Relaxed structures: Im-3m K(100) on Fd-3m Bi2Ru2O7(100)

2 cells of K(100) on 1 of Bi2Ru2O7(100), with [011] along [011]; the film is strained by −3.2% and −3.2% in the plane and +6.0% along its normal. The learned potential PET-MAD placed the film on the substrate, for up to three pairs of terminations. DFT then relaxed up to 6 Å on each side of the interface, with the rest of the substrate held and the rest of the film rigid, and the same atoms of each slab alone.

The interface (Bi10K10O35Ru10), relaxed in r2SCAN+rVV10:
65
Lattice="7.2593 0 0 0 7.2593 0 0 0 38.4" pbc="T T F"
Bi 3.627 1.239 6.977
Ru 7.256 5.698 7.197
O 3.633 3.268 7.465
O 0.001 3.842 7.564
O 1.637 1.465 8.006
O 5.625 1.46 8.006
O 1.572 5.961 8.033
O 5.676 5.96 8.023
O 3.63 0.117 8.788
Bi 1.819 3.443 8.925
Bi 5.441 3.436 8.92
Ru 1.823 0.017 9.44
Ru 5.439 0.013 9.437
O 0 7.242 10.182
O 0.003 3.594 10.365
O 2.109 1.552 10.623
O 5.155 1.553 10.623
O 2.139 5.89 10.731
O 5.121 5.892 10.729
O 3.63 3.64 11.285
Bi 0 1.887 11.849
Bi 0.002 5.422 11.801
Ru 3.632 1.873 11.897
Ru 3.632 5.422 11.887
O 3.63 0 12.692
O 0 0 13.167
O 2.15 2.15 13.167
O 5.109 2.15 13.167
O 2.15 5.109 13.167
O 5.109 5.109 13.167
O 0 3.63 13.641
Ru 5.434 3.632 14.43
Bi 1.8 7.247 14.438
Bi 5.393 7.243 14.362
Ru 1.807 3.63 14.458
O 3.625 3.612 15.19
O 5.737 2.138 15.702
O 1.381 2.153 15.707
O 1.401 5.117 15.716
O 5.774 5.12 15.68
O 3.709 0.005 15.841
O 7.224 0 16.203
Ru 7.194 1.805 16.949
Bi 3.689 1.892 17.02
Ru 7.192 5.457 16.951
Bi 3.658 5.403 17.064
O 7.194 3.63 17.73
O 5.573 1.687 18.237
O 5.568 5.582 18.234
O 1.048 1.398 18.558
O 1.02 5.831 18.613
O 3.682 3.638 18.654
Ru 2.195 7.237 18.896
Bi 5.667 3.636 19.252
K 1.632 3.596 19.919
K 6.152 0.002 19.96
O 3.427 0.038 20.186
K 2.448 7.239 22.512
K 5.703 3.62 23.194
K 2.153 3.62 25.847
K 5.783 7.249 25.847
K 5.787 3.615 28.641
K 2.158 7.245 28.641
K 2.164 3.619 31.478
K 5.794 7.248 31.478

The strained slab of Im-3m K(100) alone (K10), relaxed in r2SCAN+rVV10:
10
Lattice="7.2593 0 0 0 7.2593 0 0 0 25.6" pbc="T T F"
K 2.045 3.623 7.265
K 5.675 7.253 7.265
K 5.66 3.623 10.187
K 2.031 7.253 10.187
K 2.02 3.624 12.81
K 5.649 7.253 12.81
K 5.654 3.619 15.604
K 2.024 7.249 15.604
K 2.031 3.623 18.441
K 5.661 7.252 18.441
